Relaxed structures from a DFT study of Ti on Ni's site in NiAl (Pm-3m)

They can include metastable forms and reference structures, such as a clean host or a free molecule. Learned potentials proposed many of the starting structures, and made any amorphous part.

A periodic cell (Al64Ni63Ti, net moment 1.5 μB), relaxed in r2SCAN:
128
Lattice="11.4544 0 0 0 11.4544 0 0 0 11.4544" pbc="T T T"
Ti 0 0 0
Ni 2.836 0 0
Ni 5.727 0 0
Ni 8.618 0 0
Ni 0 2.836 0
Ni 2.882 2.882 0
Ni 5.727 2.877 0
Ni 8.573 2.882 0
Ni 0 5.727 0
Ni 2.877 5.727 0
Ni 5.727 5.727 0
Ni 8.578 5.727 0
Ni 0 8.618 0
Ni 2.882 8.573 0
Ni 5.727 8.578 0
Ni 8.573 8.573 0
Al 4.308 1.435 1.435
Al 7.147 1.435 1.435
Al 1.435 4.308 1.435
Al 4.301 4.301 1.435
Al 7.154 4.301 1.435
Al 10.02 4.308 1.435
Al 1.435 7.147 1.435
Al 10.02 7.147 1.435
Al 4.301 7.154 1.435
Al 7.154 7.154 1.435
Al 4.308 10.02 1.435
Al 7.147 10.02 1.435
Al 1.504 1.504 1.504
Al 9.951 1.504 1.504
Al 1.504 9.951 1.504
Al 9.951 9.951 1.504
Ni 0 0 2.836
Ni 2.882 0 2.882
Ni 5.727 0 2.877
Ni 8.573 0 2.882
Ni 0 2.882 2.882
Ni 2.889 2.889 2.889
Ni 5.727 2.869 2.869
Ni 8.566 2.889 2.889
Ni 0 5.727 2.877
Ni 2.869 5.727 2.869
Ni 5.727 5.727 2.869
Ni 8.585 5.727 2.869
Ni 0 8.573 2.882
Ni 2.889 8.566 2.889
Ni 5.727 8.585 2.869
Ni 8.566 8.566 2.889
Al 1.435 1.435 4.308
Al 4.301 1.435 4.301
Al 7.154 1.435 4.301
Al 10.02 1.435 4.308
Al 1.435 4.301 4.301
Al 4.303 4.303 4.303
Al 7.152 4.303 4.303
Al 10.019 4.301 4.301
Al 1.435 7.154 4.301
Al 4.303 7.152 4.303
Al 7.152 7.152 4.303
Al 10.019 7.154 4.301
Al 1.435 10.02 4.308
Al 4.301 10.019 4.301
Al 7.154 10.019 4.301
Al 10.02 10.02 4.308
Ni 0 0 5.727
Ni 2.877 0 5.727
Ni 5.727 0 5.727
Ni 8.578 0 5.727
Ni 0 2.877 5.727
Ni 2.869 2.869 5.727
Ni 5.727 2.869 5.727
Ni 8.585 2.869 5.727
Ni 0 5.727 5.727
Ni 2.869 5.727 5.727
Ni 5.727 5.727 5.727
Ni 8.586 5.727 5.727
Ni 0 8.578 5.727
Ni 2.869 8.585 5.727
Ni 5.727 8.586 5.727
Ni 8.585 8.585 5.727
Al 1.435 1.435 7.147
Al 10.02 1.435 7.147
Al 1.435 10.02 7.147
Al 10.02 10.02 7.147
Al 4.301 1.435 7.154
Al 7.154 1.435 7.154
Al 1.435 4.301 7.154
Al 4.303 4.303 7.152
Al 7.152 4.303 7.152
Al 10.019 4.301 7.154
Al 1.435 7.154 7.154
Al 4.303 7.152 7.152
Al 7.152 7.152 7.152
Al 10.019 7.154 7.154
Al 4.301 10.019 7.154
Al 7.154 10.019 7.154
Ni 0 0 8.618
Ni 2.882 0 8.573
Ni 5.727 0 8.578
Ni 8.573 0 8.573
Ni 0 2.882 8.573
Ni 2.889 2.889 8.566
Ni 5.727 2.869 8.585
Ni 8.566 2.889 8.566
Ni 0 5.727 8.578
Ni 2.869 5.727 8.585
Ni 5.727 5.727 8.586
Ni 8.585 5.727 8.585
Ni 0 8.573 8.573
Ni 2.889 8.566 8.566
Ni 5.727 8.585 8.585
Ni 8.566 8.566 8.566
Al 4.308 1.435 10.02
Al 7.147 1.435 10.02
Al 1.504 1.504 9.951
Al 9.951 1.504 9.951
Al 1.435 4.308 10.02
Al 4.301 4.301 10.019
Al 7.154 4.301 10.019
Al 10.02 4.308 10.02
Al 1.435 7.147 10.02
Al 10.02 7.147 10.02
Al 4.301 7.154 10.019
Al 7.154 7.154 10.019
Al 1.504 9.951 9.951
Al 4.308 10.02 10.02
Al 7.147 10.02 10.02
Al 9.951 9.951 9.951
